Relaxed point defects in MgGa2SiAs4 (I-42m)

Each is one defect in a periodic cell, named by the atoms that it adds and removes. Nearby atoms may have rearranged, and its site needn't be the most stable one. Unless it was free, the lattice is the bulk crystal's, which may come from another functional.

One interstitial As atom (As25Ga12Mg6Si6, charge +2, atomic moments summing to 0.6 μB), relaxed in r2SCAN:
49
Lattice="2.8843 -8.6529 -5.5569 2.8843 8.6529 -5.5569 8.6529 -2.8843 5.5569" pbc="T T T"
Ga 8.877 -0.758 -8.509
Ga 5.686 -2.949 -8.309
As 4.448 -1.279 -6.983
As 4.326 4.391 -6.985
As 7.068 -4.429 -6.918
As 10.379 -1.648 -6.877
As 6.776 1.778 -6.7
Si 5.643 -5.719 -5.58
Mg 14.346 -2.86 -5.587
Si 11.483 0.023 -5.566
Si 5.714 5.697 -5.632
Mg 8.578 -2.92 -5.507
Si 5.703 0.021 -5.472
As 4.275 6.988 -4.286
As 10.24 -4.352 -4.182
As 4.366 -4.323 -4.206
As 7.115 -1.306 -4.158
As 12.852 -1.321 -4.206
As 7.045 -6.982 -4.128
As 4.331 1.339 -4.113
As 10.106 1.32 -4.146
As 6.983 4.443 -4.079
Ga 2.755 -5.617 -2.923
Ga 8.734 -5.659 -2.797
Ga 5.729 -2.827 -2.784
Ga 11.537 -2.812 -2.762
Ga 2.805 -0.025 -2.756
Ga 8.592 0.012 -2.695
Ga 5.687 2.828 -2.717
As 6.154 -7.323 -1.794
As 9.946 -7.294 -1.406
As 7.31 -4.156 -1.432
As 4.178 -1.538 -1.37
As 10.003 -1.498 -1.375
As 1.468 1.527 -1.388
As 10.038 4.117 -1.381
As 7.208 1.514 -1.308
Mg 11.503 -5.7 -0.083
Si 8.666 -2.851 -0.01
Mg 11.5 0.01 0.044
Si 8.619 2.861 0.019
Mg 5.675 -0.046 0.088
Mg 5.854 -5.513 0.206
As 9.969 -4.242 1.366
As 7.276 -1.566 1.378
As 9.925 1.498 1.416
Ga 8.64 -5.8 2.733
Ga 5.909 -3.057 2.737
Ga 8.58 -0.024 2.799

One interstitial As atom (As25Ga12Mg6Si6, charge -2, atomic moments summing to 0.5 μB), loosely relaxed in r2SCAN:
49
Lattice="2.8843 -8.6529 -5.5569 2.8843 8.6529 -5.5569 8.6529 -2.8843 5.5569" pbc="T T T"
Ga 5.766 -2.865 -8.463
As 7.205 -4.292 -7.073
As 7.119 1.31 -7.096
As 4.455 -1.363 -7.018
As 4.43 4.447 -7.013
As 9.708 -0.443 -6.218
Si 5.823 -5.587 -5.656
Mg 8.873 -2.828 -5.711
Mg 2.934 -2.881 -5.604
Si 5.822 -0.033 -5.614
Mg 2.928 2.881 -5.608
As 4.254 7.062 -4.495
As 7.105 4.085 -4.44
As 7.111 -6.974 -4.322
As 10.209 -4.426 -4.184
As 4.464 -4.342 -4.178
As 7.18 -1.393 -4.201
As 13.003 -1.306 -4.191
As 4.416 1.267 -4.231
As 10.308 1.529 -3.858
Ga 5.584 -8.646 -3.225
Ga 11.615 -2.864 -2.858
As 7.741 -9.743 -2.787
Ga 8.652 -5.756 -2.771
Ga 2.921 -5.721 -2.797
Ga 2.952 -0.039 -2.765
Ga 5.746 2.802 -2.841
Ga 5.825 -2.852 -2.734
Ga 8.669 0.021 -2.747
Ga 7.841 5.204 -2.442
As 10.091 -1.55 -1.462
As 1.638 1.625 -1.463
As 10.05 -7.298 -1.397
As 7.354 -4.244 -1.351
As 9.855 4.328 -1.358
As 4.312 -1.526 -1.31
As 7.248 1.478 -1.342
Mg 5.993 -6.106 -0.154
Si 2.926 -2.973 -0.055
Si 8.794 -2.879 -0.016
Si 8.654 2.855 0.007
Mg 5.846 -0.088 0.234
Si 8.768 -8.413 0.276
As 10.001 1.488 1.344
As 10.095 -4.266 1.399
As 7.403 -1.747 1.442
Ga 8.635 -0.062 2.692
Ga 8.685 -5.544 2.964
Mg 8.611 -2.738 5.328

One interstitial Mg atom (As24Ga12Mg7Si6, charge +2), relaxed in r2SCAN:
49
Lattice="2.8843 -8.6529 -5.5569 2.8843 8.6529 -5.5569 8.6529 -2.8843 5.5569" pbc="T T T"
Ga 5.876 -2.837 -8.276
As 7.11 1.356 -6.952
As 4.427 4.44 -6.974
As 7.14 -4.425 -6.915
As 4.429 -1.374 -6.937
As 10.164 -1.323 -6.946
Mg 2.889 -8.643 -5.551
Mg 8.669 -2.871 -5.554
Si 5.779 0.003 -5.573
Mg 3.012 2.884 -5.564
Si 5.768 -5.758 -5.535
Mg 2.891 -2.886 -5.538
As 4.42 -4.412 -4.171
As 10.183 -4.396 -4.156
As 7.096 -1.371 -4.196
As 12.912 -1.322 -4.183
As 4.413 1.296 -4.162
As 10.201 1.365 -4.201
As 7.107 4.395 -4.195
As 4.434 7.132 -4.187
As 7.109 -7.09 -4.144
Ga 8.655 -0.007 -2.919
Ga 5.755 -8.63 -2.78
Ga 2.898 -5.752 -2.778
Ga 8.656 -5.76 -2.771
Ga 5.762 -2.889 -2.783
Ga 11.652 -2.92 -2.843
Ga 2.869 -0.023 -2.767
Ga 5.678 2.916 -2.844
Ga 11.528 2.882 -2.781
Ga 8.542 5.727 -2.719
As 9.991 -7.276 -1.36
As 7.286 -4.243 -1.407
As 4.226 -1.556 -1.404
As 10.034 -1.582 -1.425
As 1.561 1.524 -1.368
As 7.286 1.578 -1.428
As 10.017 4.263 -1.402
Si 8.655 -8.656 -0.003
Mg 5.766 -5.78 -0.023
Si 8.647 -2.955 0
Si 2.88 -2.883 -0.007
Mg 5.641 0.007 0.002
Mg 8.656 -0.006 -0.002
Si 8.66 2.962 0.002
As 10.004 -4.251 1.397
As 7.273 -1.577 1.425
As 10.035 1.582 1.423
Ga 8.652 0.007 2.919

One interstitial Ga atom (As24Ga13Mg6Si6, charge +3), relaxed in r2SCAN:
49
Lattice="2.8843 -8.6529 -5.5569 2.8843 8.6529 -5.5569 8.6529 -2.8843 5.5569" pbc="T T T"
Ga 5.929 -2.833 -8.262
As 10.147 -1.294 -6.95
As 7.099 1.359 -6.959
As 4.414 4.44 -6.966
As 7.155 -4.442 -6.91
As 4.427 -1.39 -6.944
Mg 2.895 -8.623 -5.552
Mg 8.653 -2.842 -5.56
Si 5.773 0.002 -5.586
Mg 2.973 2.9 -5.557
Mg 8.646 2.853 -5.582
Si 5.765 5.76 -5.562
Si 5.779 -5.769 -5.527
Mg 2.907 -2.912 -5.538
As 7.132 -7.101 -4.152
As 4.436 -4.421 -4.166
As 7.07 -1.364 -4.188
As 12.921 -1.298 -4.185
As 4.386 1.28 -4.176
As 10.211 1.368 -4.197
As 7.11 4.379 -4.194
As 4.437 7.135 -4.204
As 10.154 -4.354 -4.146
Ga 8.66 -0.012 -2.957
Ga 11.702 -2.918 -2.871
Ga 5.637 2.902 -2.875
Ga 5.744 -8.611 -2.796
Ga 8.656 -5.758 -2.772
Ga 2.9 -5.737 -2.769
Ga 5.764 -2.902 -2.772
Ga 2.87 -0.051 -2.762
Ga 11.525 2.884 -2.775
Ga 8.482 5.727 -2.685
As 9.984 -7.275 -1.363
As 7.279 -4.264 -1.404
As 4.241 -1.565 -1.394
As 9.971 -1.579 -1.41
As 1.585 1.522 -1.375
As 7.359 1.575 -1.409
As 10.028 4.299 -1.413
Si 8.654 -8.648 -0.004
Si 8.654 -3.006 0.005
Mg 5.679 -0.002 0
Ga 8.659 -0.008 0.003
Si 8.652 3.031 0.003
As 10.02 -4.283 1.398
As 7.339 -1.583 1.415
As 9.955 1.599 1.416
Ga 8.648 -0.003 2.958

One interstitial Ga atom (As24Ga13Mg6Si6, charge +1), relaxed in r2SCAN:
49
Lattice="2.8843 -8.6529 -5.5569 2.8843 8.6529 -5.5569 8.6529 -2.8843 5.5569" pbc="T T T"
Mg 5.78 -0.004 -11.05
Ga 5.816 -2.855 -8.293
Ga 8.679 0.003 -8.302
As 7.139 -4.416 -6.923
As 4.445 -1.33 -6.933
As 10.206 -1.333 -6.914
As 7.15 1.368 -6.931
As 4.404 4.419 -6.941
Si 5.798 0.018 -5.551
Mg 2.901 2.87 -5.557
Si 5.805 -5.757 -5.527
Mg 8.667 -2.873 -5.549
Mg 2.921 -2.846 -5.542
Si 11.555 0.007 -5.517
Mg 8.634 2.884 -5.495
Si 5.748 5.763 -5.55
As 4.423 -4.431 -4.181
As 7.132 -1.344 -4.167
As 4.446 1.36 -4.166
As 10.214 1.37 -4.164
As 7.117 4.454 -4.155
As 7.147 -7.096 -4.135
As 10.217 -4.379 -4.143
As 12.914 -1.332 -4.144
As 4.448 7.126 -4.148
Ga 5.745 -2.868 -2.819
Ga 2.894 -0.002 -2.824
Ga 8.688 -0.001 -2.805
Ga 5.772 2.921 -2.783
Ga 2.903 -5.756 -2.749
Ga 11.574 -2.851 -2.741
Ga 8.556 -5.612 -2.632
As 4.159 -1.595 -1.469
As 10.009 -1.519 -1.386
As 7.359 1.57 -1.439
As 10.066 4.3 -1.426
As 10.013 -7.274 -1.331
As 7.2 -4.132 -1.303
As 1.627 1.456 -1.304
Mg 5.666 -0.075 -0.195
Si 8.655 -2.833 0.01
Si 8.736 2.953 -0.034
As 9.999 -4.205 1.356
As 7.311 -1.48 1.395
Ga 7.14 1.378 1.433
As 10.07 1.55 1.407
Ga 8.685 -5.748 2.77
Ga 5.762 -2.841 2.785
Ga 8.798 -0.075 2.915

One interstitial Ga atom (As24Ga13Mg6Si6, charge +2, atomic moments summing to 0.6 μB), relaxed in r2SCAN:
49
Lattice="2.8843 -8.6529 -5.5569 2.8843 8.6529 -5.5569 8.6529 -2.8843 5.5569" pbc="T T T"
Mg 5.778 0.008 -11.057
Ga 5.804 -2.838 -8.292
Ga 8.671 -0.025 -8.3
Ga 5.778 2.886 -8.308
As 7.14 -4.395 -6.928
As 4.446 -1.332 -6.917
As 10.192 -1.349 -6.909
As 7.149 1.36 -6.948
As 4.396 4.407 -6.947
Si 5.825 -5.746 -5.538
Mg 8.654 -2.874 -5.529
Mg 2.928 -2.848 -5.528
Si 5.807 0.021 -5.547
Si 11.531 -0.004 -5.518
Mg 2.905 2.866 -5.548
Mg 8.634 2.871 -5.52
Si 5.741 5.739 -5.547
As 4.432 -4.451 -4.175
As 10.231 -4.398 -4.152
As 7.133 -1.334 -4.151
As 12.904 -1.333 -4.155
As 4.458 1.364 -4.159
As 10.201 1.374 -4.164
As 7.132 4.437 -4.16
As 4.445 7.124 -4.167
As 7.171 -7.096 -4.119
Ga 5.744 -2.868 -2.827
Ga 2.895 0.004 -2.834
Ga 8.696 -0.009 -2.782
Ga 5.763 2.926 -2.765
Ga 11.591 -2.862 -2.737
Ga 8.552 -5.607 -2.625
As 4.14 -1.614 -1.475
As 10.029 -1.523 -1.39
As 7.364 1.58 -1.386
As 10.081 4.318 -1.449
As 10.002 -7.272 -1.346
As 7.207 -4.121 -1.299
As 1.635 1.468 -1.309
Mg 5.642 -0.106 -0.203
Si 8.765 2.99 -0.053
Si 8.667 -2.815 0.003
As 9.987 -4.198 1.36
As 7.319 -1.456 1.415
Ga 7.133 1.378 1.415
As 10.05 1.572 1.392
Ga 8.686 -5.758 2.766
Ga 5.746 -2.836 2.784
Ga 8.797 -0.065 2.923

One interstitial Si atom (As24Ga12Mg6Si7, charge +4), relaxed in r2SCAN:
49
Lattice="2.8843 -8.6529 -5.5569 2.8843 8.6529 -5.5569 8.6529 -2.8843 5.5569" pbc="T T T"
Ga 5.959 -2.827 -8.254
As 10.145 -1.281 -6.961
As 7.091 1.357 -6.964
As 4.41 4.442 -6.973
As 7.161 -4.456 -6.912
As 4.423 -1.407 -6.942
Mg 2.889 -8.619 -5.55
Mg 8.657 -2.838 -5.571
Si 5.781 -0.009 -5.594
Si 5.759 5.751 -5.565
Si 5.778 -5.771 -5.517
Mg 2.906 -2.916 -5.523
Mg 3.001 2.904 -5.543
As 4.441 -4.418 -4.163
As 7.067 -1.374 -4.188
As 12.924 -1.282 -4.184
As 4.383 1.249 -4.171
As 10.213 1.375 -4.201
As 7.119 4.368 -4.207
As 4.436 7.134 -4.216
As 7.131 -7.095 -4.141
As 10.142 -4.343 -4.134
Ga 8.66 -0.009 -2.995
Ga 11.748 -2.933 -2.903
Ga 5.608 2.907 -2.914
Ga 5.733 -8.604 -2.8
Ga 8.655 -5.757 -2.763
Ga 2.906 -5.728 -2.767
Ga 5.768 -2.91 -2.767
Ga 11.519 2.885 -2.771
Ga 2.865 -0.072 -2.746
Ga 8.445 5.719 -2.673
As 9.979 -7.269 -1.353
As 7.285 -4.258 -1.4
As 4.245 -1.581 -1.39
As 9.931 -1.526 -1.362
As 1.595 1.522 -1.371
As 7.404 1.536 -1.36
As 10.028 4.312 -1.425
Si 8.649 -8.647 -0.005
Mg 5.766 -5.808 -0.045
Si 8.659 -3.017 0.013
Mg 5.648 -0.001 0.003
Si 8.659 0 -0.006
Si 8.648 3.066 0.005
As 10.018 -4.286 1.405
As 7.389 -1.528 1.377
As 9.902 1.563 1.376
Ga 8.647 -0.002 2.996

One interstitial Si atom (As24Ga12Mg6Si7, charge +2), relaxed in r2SCAN:
49
Lattice="2.8843 -8.6529 -5.5569 2.8843 8.6529 -5.5569 8.6529 -2.8843 5.5569" pbc="T T T"
Ga 5.748 -2.908 -8.289
Ga 8.5 0.14 -8.185
As 4.42 4.424 -6.962
As 7.122 -4.426 -6.917
As 4.425 -1.325 -6.949
As 10.2 -1.322 -6.932
As 7.036 1.467 -6.833
Si 5.764 -5.797 -5.575
Mg 8.647 -2.895 -5.552
Mg 2.89 2.896 -5.562
Mg 2.929 -8.589 -5.465
Mg 2.931 -2.861 -5.536
Si 5.741 0.009 -5.519
As 4.448 -4.443 -4.174
As 10.205 -4.41 -4.185
As 7.137 -1.33 -4.183
As 4.404 1.372 -4.158
As 10.207 1.357 -4.185
As 7.135 -7.164 -4.149
As 12.861 -1.34 -4.141
As 7.129 4.463 -4.142
As 4.438 7.119 -4.123
Ga 8.712 -5.769 -2.769
Ga 2.867 -5.733 -2.794
Ga 5.812 -2.897 -2.819
Ga 2.869 0.036 -2.785
Ga 8.698 -0.006 -2.81
Ga 5.733 2.916 -2.778
Ga 11.513 -2.878 -2.748
Ga 8.795 5.613 -2.606
As 7.424 1.655 -1.507
As 10.046 -7.273 -1.364
As 7.307 -4.248 -1.422
As 4.269 -1.516 -1.42
As 9.994 -1.513 -1.369
As 1.518 1.519 -1.385
As 10.164 4.177 -1.261
Mg 5.953 0.141 -0.202
Si 8.701 -8.607 0.013
Mg 5.812 -5.722 0.036
Si 2.885 -2.87 -0.04
Si 8.646 -2.901 -0.032
Si 8.696 2.886 0.041
As 10.006 -4.214 1.376
As 7.278 -1.561 1.424
As 10.011 1.511 1.404
Si 4.479 -1.293 1.488
Ga 8.694 -5.78 2.753
Ga 8.651 0.023 2.817

One interstitial Si atom (As24Ga12Mg6Si7, charge +1, atomic moments summing to 0.5 μB), loosely relaxed in r2SCAN:
49
Lattice="2.8843 -8.6529 -5.5569 2.8843 8.6529 -5.5569 8.6529 -2.8843 5.5569" pbc="T T T"
Mg 5.765 0.065 -11.04
Ga 5.644 -2.92 -8.275
Ga 8.448 0.049 -8.215
As 7.08 -4.418 -6.917
As 4.377 -1.319 -6.908
As 10.196 -1.334 -6.943
As 4.461 4.486 -6.891
As 7.051 1.451 -6.84
Si 5.754 -5.805 -5.56
Mg 8.641 -2.897 -5.568
Mg 2.904 2.921 -5.576
Mg 2.928 -2.921 -5.53
Si 5.736 0.016 -5.516
As 7.123 -7.186 -4.169
As 10.198 -4.414 -4.191
As 7.143 -1.324 -4.187
As 4.394 1.377 -4.155
As 10.222 1.38 -4.179
As 4.463 -4.439 -4.141
As 12.872 -1.31 -4.134
As 7.111 4.453 -4.136
As 4.274 7.105 -4.073
Ga 8.722 -5.809 -2.774
Ga 5.852 -2.899 -2.794
Ga 11.524 -2.869 -2.773
Ga 2.899 0.012 -2.771
Ga 8.708 0.006 -2.817
Ga 5.713 2.933 -2.778
Ga 2.858 -5.699 -2.745
Ga 8.761 5.672 -2.698
As 7.424 1.672 -1.523
As 10.065 -7.33 -1.391
As 7.358 -4.263 -1.407
As 4.303 -1.511 -1.398
As 10.025 -1.51 -1.392
As 1.531 1.493 -1.375
As 10.119 4.221 -1.31
Mg 6.04 0.122 -0.187
Si 8.682 -8.616 0.005
Mg 5.802 -5.711 0.036
Si 8.743 -2.93 -0.018
Si 8.699 2.903 0.021
Si 2.899 -2.754 0.099
As 7.348 -1.593 1.35
As 10.062 -4.269 1.398
Si 4.458 -1.161 1.383
As 9.977 1.49 1.395
Ga 8.709 -5.778 2.799
Ga 8.67 -0.056 2.775

As in place of one Mg atom (As25Ga12Mg5Si6, charge +3), relaxed in r2SCAN:
48
Lattice="2.8843 -8.6529 -5.5569 2.8843 8.6529 -5.5569 8.6529 -2.8843 5.5569" pbc="T T T"
Ga 5.667 -2.897 -8.304
As 7.032 -4.487 -6.976
As 10.122 -1.374 -6.971
As 4.429 4.393 -6.959
As 4.4 -1.36 -6.916
As 7.12 1.357 -6.876
Mg 8.587 -2.935 -5.577
Mg 2.897 2.884 -5.551
Si 5.737 -5.775 -5.466
Si 5.753 -0.02 -5.522
Mg 8.657 2.894 -5.474
As 7.147 -7.121 -4.182
As 10.152 -4.416 -4.166
As 7.123 -1.366 -4.166
As 12.91 -1.395 -4.184
As 10.25 1.28 -4.152
As 4.402 1.35 -4.155
As 4.367 7.153 -4.188
As 4.413 -4.399 -4.142
As 7.049 4.485 -4.134
Ga 5.768 -8.552 -2.758
Ga 8.623 -5.754 -2.757
Ga 5.798 -2.89 -2.757
Ga 2.902 -0.082 -2.802
Ga 8.68 -0.047 -2.795
Ga 5.739 2.881 -2.781
Ga 2.973 -5.77 -2.746
Ga 11.509 -2.963 -2.747
As 7.416 1.632 -1.479
As 9.993 -7.3 -1.41
As 7.286 -4.25 -1.356
As 4.284 -1.505 -1.391
As 10.036 -1.527 -1.39
As 1.5 1.506 -1.395
As 10.037 4.254 -1.386
Si 8.641 -8.666 -0.094
Si 2.905 -2.859 -0.086
Mg 5.838 0.087 -0.071
Mg 11.528 -5.804 0
Si 8.676 -2.895 -0.024
Si 8.649 2.891 0.084
As 7.307 -1.523 1.316
As 10.014 -4.241 1.359
As 10.001 1.503 1.396
Ga 8.748 -5.795 2.74
Ga 5.756 -2.783 2.732
Ga 8.56 0.001 2.748
As 8.649 -2.881 5.541

As in place of one Mg atom (As25Ga12Mg5Si6, charge +1), relaxed in r2SCAN:
48
Lattice="2.8843 -8.6529 -5.5569 2.8843 8.6529 -5.5569 8.6529 -2.8843 5.5569" pbc="T T T"
As 5.777 0.01 -11.053
Ga 5.738 -2.914 -8.319
As 4.414 -1.347 -6.967
As 7.11 1.343 -6.958
As 7.092 -4.455 -6.948
As 10.164 -1.345 -6.941
As 4.425 4.401 -6.94
Mg 8.628 -2.898 -5.573
Si 5.766 -0.005 -5.562
Si 5.753 -5.782 -5.523
Mg 2.889 2.874 -5.544
As 7.118 -7.132 -4.172
As 4.411 -4.415 -4.171
As 10.17 -4.416 -4.182
As 7.122 -1.349 -4.182
As 12.789 -1.289 -4.159
As 4.419 1.337 -4.166
As 4.481 7.012 -4.15
As 10.176 1.386 -4.148
As 7.147 4.401 -4.142
Ga 5.765 -8.647 -2.78
Ga 2.893 -5.769 -2.786
Ga 8.64 -5.762 -2.784
Ga 5.78 -2.88 -2.785
Ga 11.499 -2.903 -2.769
Ga 2.905 -0.054 -2.792
Ga 8.656 -0.003 -2.788
Ga 5.766 2.876 -2.777
As 9.985 -7.289 -1.391
As 7.3 -4.234 -1.399
As 4.259 -1.543 -1.383
As 10.005 -1.525 -1.383
As 1.537 1.539 -1.442
As 7.339 1.565 -1.406
As 10.023 4.253 -1.393
Si 8.603 -8.608 -0.021
Mg 5.768 -5.768 -0.012
Mg 11.545 -5.773 -0.019
Si 2.934 -2.931 -0.018
Si 8.656 -2.887 -0.01
Mg 5.787 0.029 -0.025
Si 8.661 2.891 0.039
As 10.013 -4.237 1.366
As 7.296 -1.535 1.359
As 9.996 1.515 1.397
Ga 8.709 -5.763 2.777
Ga 5.764 -2.829 2.772
Ga 8.589 0.004 2.768

Mg in place of one As atom (As23Ga12Mg7Si6, charge +1), loosely relaxed in r2SCAN:
48
Lattice="2.8843 -8.6529 -5.5569 2.8843 8.6529 -5.5569 8.6529 -2.8843 5.5569" pbc="T T T"
Ga 5.807 -2.838 -8.279
Mg 6.304 0.581 -7.838
As 10.177 -1.373 -7.004
As 4.342 4.365 -6.955
As 7.179 -4.341 -6.908
As 4.601 -1.164 -6.838
Mg 8.154 2.324 -5.827
Si 5.794 -5.731 -5.631
Si 5.732 5.717 -5.577
Mg 8.674 -2.814 -5.468
Mg 2.889 2.822 -5.449
Si 6.001 0.213 -5.216
As 7.243 -7.024 -4.311
As 4.499 -4.284 -4.29
As 10.087 1.289 -4.27
As 7.091 4.277 -4.297
As 12.902 -1.305 -4.157
As 4.455 7.157 -4.162
As 10.253 -4.351 -4.118
As 7.159 -1.394 -3.971
As 4.374 1.335 -3.985
Ga 2.878 -5.46 -2.983
Ga 6.013 -8.558 -2.924
Ga 11.44 2.837 -2.864
Ga 8.625 5.669 -2.885
Ga 8.658 -5.691 -2.766
Ga 5.79 -2.926 -2.663
Ga 11.56 -2.821 -2.683
Ga 2.816 -0.042 -2.722
Ga 8.723 -0.029 -2.683
Ga 5.767 2.908 -2.714
As 10.014 -7.278 -1.43
As 4.179 -1.581 -1.369
As 1.504 1.566 -1.391
As 7.342 1.551 -1.36
As 9.983 4.22 -1.416
As 7.15 -4.434 -1.276
As 9.982 -1.59 -1.266
Si 8.65 -8.641 -0.074
Mg 11.546 -5.668 -0.103
Mg 5.8 -0.056 -0.084
Si 8.568 -2.995 0.02
Si 8.666 2.904 0.04
As 9.977 -4.283 1.394
As 7.282 -1.569 1.37
As 10.038 1.581 1.426
Ga 8.639 0.004 2.747
Mg 8.635 -2.889 5.496

Mg in place of one As atom (As23Ga12Mg7Si6, charge +3), loosely relaxed in r2SCAN:
48
Lattice="2.8843 -8.6529 -5.5569 2.8843 8.6529 -5.5569 8.6529 -2.8843 5.5569" pbc="T T T"
Ga 5.796 -2.932 -8.269
Mg 6.293 0.506 -7.965
As 7.166 -4.404 -6.892
As 10.244 -1.46 -6.899
As 4.5 -1.279 -6.894
As 4.308 4.459 -6.909
Mg 8.358 2.586 -5.81
Si 5.769 -5.783 -5.6
Mg 8.644 -2.89 -5.462
Mg 2.857 2.841 -5.496
Si 5.77 -0.004 -5.315
As 10.12 1.324 -4.256
As 7.099 4.342 -4.264
As 7.202 -7.038 -4.202
As 4.494 -4.352 -4.21
As 10.235 -4.385 -4.115
As 7.175 -1.338 -4.059
As 12.908 -1.348 -4.103
As 4.41 1.383 -4.073
As 4.439 7.154 -4.111
Ga 6.195 -8.812 -2.964
Ga 2.744 -5.387 -2.95
Ga 2.824 -0.017 -2.773
Ga 8.691 -5.707 -2.728
Ga 5.774 -2.861 -2.706
Ga 11.487 -2.843 -2.685
Ga 8.696 0.032 -2.71
Ga 5.796 2.908 -2.726
As 10.018 -7.309 -1.411
As 4.202 -1.506 -1.395
As 1.516 1.558 -1.418
As 7.336 1.571 -1.362
As 9.996 4.226 -1.382
As 7.207 -4.321 -1.35
As 9.956 -1.551 -1.309
Si 8.673 -8.634 -0.03
Mg 11.507 -5.746 -0.025
Si 2.896 -2.885 -0.036
Si 8.58 -2.928 0.025
Mg 5.807 -0.009 -0.05
Si 8.67 2.902 0.045
As 9.978 -4.247 1.374
As 7.277 -1.539 1.384
As 10.026 1.559 1.416
Ga 8.557 -5.749 2.701
Ga 5.797 -2.984 2.696
Ga 8.643 0.006 2.748
Mg 8.655 -2.876 5.48

Mg in place of one As atom (As23Ga12Mg7Si6, charge -1), loosely relaxed in r2SCAN:
48
Lattice="2.8843 -8.6529 -5.5569 2.8843 8.6529 -5.5569 8.6529 -2.8843 5.5569" pbc="T T T"
Ga 5.829 -2.826 -8.293
Mg 6.334 0.549 -7.853
As 10.302 -1.415 -7.001
As 4.324 4.484 -6.976
As 7.17 -4.347 -6.882
As 4.589 -1.17 -6.856
Mg 8.016 2.224 -6.039
Mg 2.927 -2.791 -5.621
Si 5.693 5.784 -5.552
Si 5.801 -5.716 -5.533
Mg 14.401 -2.874 -5.545
Mg 8.707 -2.788 -5.501
Mg 2.928 2.879 -5.505
Si 5.995 0.216 -5.245
As 7.232 -7.068 -4.253
As 10.07 1.331 -4.35
As 7.097 4.278 -4.347
As 4.45 -4.3 -4.234
As 10.259 -4.354 -4.13
As 12.984 -1.219 -4.065
As 4.511 7.227 -4.061
As 7.158 -1.384 -3.993
As 4.372 1.358 -4.01
Ga 11.441 2.863 -2.882
Ga 8.666 -5.711 -2.781
Ga 5.79 -2.932 -2.691
Ga 11.605 -2.797 -2.742
Ga 2.833 -0.011 -2.704
Ga 8.752 -0.005 -2.742
Ga 5.772 2.938 -2.733
Ga 3.105 -5.562 -2.559
Ga 6.004 -8.403 -2.536
As 10.039 -7.271 -1.407
As 4.204 -1.555 -1.355
As 7.357 1.553 -1.392
As 10.008 4.239 -1.414
As 7.179 -4.409 -1.282
As 10.017 -1.564 -1.311
As 1.524 1.574 -1.342
Mg 5.806 -0.009 -0.06
Si 8.707 -8.678 -0.033
Si 8.602 -2.955 -0.008
Si 8.675 2.911 0.018
As 9.992 -4.246 1.384
As 7.311 -1.55 1.362
As 10.045 1.581 1.417
Ga 5.766 -2.985 2.659
Ga 8.669 0.012 2.775

Mg in place of one As atom (As23Ga12Mg7Si6, charge -3), loosely relaxed in r2SCAN:
48
Lattice="2.8843 -8.6529 -5.5569 2.8843 8.6529 -5.5569 8.6529 -2.8843 5.5569" pbc="T T T"
Mg 5.763 0.029 -11.057
Ga 5.843 -2.789 -8.332
Mg 6.193 0.432 -7.964
As 10.214 -1.381 -7.11
As 4.328 4.429 -7.057
As 7.179 -4.356 -6.954
As 4.485 -1.268 -6.827
Mg 7.962 2.176 -6.121
Si 5.811 -5.713 -5.574
Mg 8.707 -2.785 -5.562
Si 11.433 -0.039 -5.575
Mg 2.945 2.9 -5.508
Si 5.686 5.635 -5.534
Si 5.946 0.155 -5.32
As 9.952 1.44 -4.382
As 7.21 4.142 -4.407
As 7.214 -7.055 -4.266
As 4.468 -4.341 -4.238
As 10.25 -4.335 -4.134
As 12.986 -1.174 -4.121
As 4.544 7.227 -4.129
As 7.157 -1.39 -4.018
As 4.375 1.323 -4.019
Ga 11.38 2.857 -2.857
Ga 8.6 5.616 -2.885
Ga 8.658 -5.703 -2.79
Ga 11.637 -2.766 -2.77
Ga 8.727 0.041 -2.76
Ga 5.82 2.912 -2.77
Ga 5.799 -2.945 -2.707
Ga 2.84 -0.051 -2.699
Ga 5.896 -8.276 -2.518
Ga 3.208 -5.636 -2.492
As 9.958 -7.304 -1.397
As 1.522 1.563 -1.358
As 9.999 4.258 -1.365
As 7.201 -4.393 -1.278
As 4.189 -1.624 -1.342
As 10.036 -1.519 -1.344
As 7.328 1.533 -1.345
Mg 11.507 -5.766 -0.021
Si 8.631 -2.929 -0.035
Mg 5.767 -0.055 -0.03
Si 8.666 2.914 0.035
As 9.965 -4.256 1.395
As 7.303 -1.585 1.375
As 10.025 1.576 1.434
Ga 8.63 0.004 2.789

Mg in place of one As atom (As23Ga12Mg7Si6, charge +2, atomic moments summing to 0.5 μB), loosely relaxed in r2SCAN:
48
Lattice="2.8843 -8.6529 -5.5569 2.8843 8.6529 -5.5569 8.6529 -2.8843 5.5569" pbc="T T T"
Ga 5.801 -2.882 -8.275
Mg 6.29 0.532 -7.931
As 10.212 -1.414 -6.955
As 7.177 -4.363 -6.898
As 4.564 -1.214 -6.857
As 4.322 4.411 -6.93
Mg 8.22 2.412 -5.836
Si 5.786 -5.752 -5.618
Si 5.758 5.742 -5.586
Mg 8.666 -2.845 -5.459
Mg 2.875 2.829 -5.466
Si 5.909 0.124 -5.28
As 7.229 -7.024 -4.259
As 4.498 -4.314 -4.253
As 10.098 1.306 -4.265
As 7.093 4.301 -4.288
As 10.247 -4.364 -4.109
As 12.905 -1.328 -4.125
As 4.445 7.156 -4.14
As 7.169 -1.366 -4.008
As 4.397 1.36 -4.024
Ga 2.805 -5.412 -2.973
Ga 6.097 -8.677 -2.94
Ga 11.437 2.869 -2.861
Ga 8.645 5.667 -2.882
Ga 8.677 -5.697 -2.74
Ga 5.784 -2.896 -2.682
Ga 11.527 -2.835 -2.671
Ga 2.823 -0.029 -2.747
Ga 8.715 -0.006 -2.693
Ga 5.781 2.91 -2.715
As 10.018 -7.295 -1.417
As 4.191 -1.545 -1.383
As 1.514 1.566 -1.405
As 7.342 1.56 -1.36
As 9.985 4.226 -1.402
As 7.168 -4.388 -1.304
As 9.968 -1.577 -1.276
Si 8.661 -8.638 -0.051
Mg 11.53 -5.701 -0.069
Mg 5.803 -0.034 -0.068
Si 8.569 -2.969 0.03
Si 8.667 2.907 0.045
As 9.979 -4.268 1.388
As 7.277 -1.553 1.379
As 10.032 1.572 1.42
Ga 8.642 0.007 2.747
Mg 8.646 -2.881 5.48
